Relaxed structures: bilayer Pt2TlS3

The layers stand free in vacuum.

One layer alone (4 Pt, 6 S and 2 Tl atoms), relaxed in r2SCAN+rVV10:
12
Lattice="7.0742 0 0 -3.5371 6.1264 0 0 0 25.92" pbc="T T F"
Tl 0 4.084 13.69
S 1.796 1.037 14.693
S 5.279 1.037 14.693
S 3.537 4.053 14.693
Pt 0 0 15.888
Pt 3.537 0 15.888
Pt -1.769 3.063 15.888
Pt 1.769 3.063 15.888
S 0 2.074 17.084
S -1.741 5.09 17.084
S 1.741 5.09 17.084
Tl 3.537 2.042 18.084
